Relaxed crystal structures

BiPd2Te3 (P-3m1), relaxed in r2SCAN+rVV10:
{"group": "P-3m1", "cell": {"a": 8.133, "c": 5.26}, "sites": [["Bi", "2d", "1/3", "2/3", 0.3029], ["Pd", "1a", 0, 0, 0], ["Pd", "3e", 0.5, 0, 0], ["Te", "6i", 0.1719, 0.8281, 0.7458]]}

BiPd2Te3 (P3m1), relaxed in r2SCAN+rVV10:
{"group": "P3m1", "cell": {"a": 4.075, "c": 10.383}, "sites": [["Pd", "1a", 0, 0, 0], ["Pd", "1a", 0, 0, 0.51], ["Bi", "1b", "1/3", "2/3", 0.1403], ["Te", "1c", "2/3", "1/3", 0.3763], ["Te", "1b", "1/3", "2/3", 0.6405], ["Te", "1c", "2/3", "1/3", 0.875]]}

BiPt2Te3 (P3m1), relaxed in r2SCAN+rVV10:
{"group": "P3m1", "cell": {"a": 4.054, "c": 10.648}, "sites": [["Pt", "1a", 0, 0, 0], ["Pt", "1a", 0, 0, 0.5108], ["Bi", "1b", "1/3", "2/3", 0.1383], ["Te", "1c", "2/3", "1/3", 0.3825], ["Te", "1b", "1/3", "2/3", 0.6384], ["Te", "1c", "2/3", "1/3", 0.877]]}
